Relaxed crystal structures

Cs4BaCl6 (R-3c), relaxed in r2SCAN+rVV10:
{"group": "R-3c", "cell": {"a": 13.243, "c": 16.75}, "sites": [["Cs", "6a", 0, 0, 0.25], ["Cs", "18e", 0.3733, 0, 0.25], ["Ba", "6b", 0, 0, 0], ["Cl", "36f", 0.0291, 0.1976, 0.3945]]}

Cs4CaF6 (R-3c), relaxed in r2SCAN+rVV10:
{"group": "R-3c", "cell": {"a": 11.094, "c": 14.177}, "sites": [["Cs", "6a", 0, 0, 0.25], ["Cs", "18e", 0.3594, 0, 0.25], ["Ca", "6b", 0, 0, 0], ["F", "36f", 0.0183, 0.1741, 0.4073]]}

Rb4SrI6 (R-3c), relaxed in r2SCAN+rVV10:
{"group": "R-3c", "cell": {"a": 14.189, "c": 17.47}, "sites": [["Rb", "6a", 0, 0, 0.25], ["Rb", "18e", 0.3835, 0, 0.25], ["Sr", "6b", 0, 0, 0], ["I", "36f", 0.0343, 0.2008, 0.3921]]}

Rb6SBr4 (R-3c), relaxed in r2SCAN+rVV10:
{"group": "R-3c", "cell": {"a": 13.308, "c": 16.876}, "sites": [["Rb", "36f", 0.0311, 0.1987, 0.3925], ["S", "6b", 0, 0, 0], ["Br", "6a", 0, 0, 0.25], ["Br", "18e", 0.3776, 0, 0.25]]}
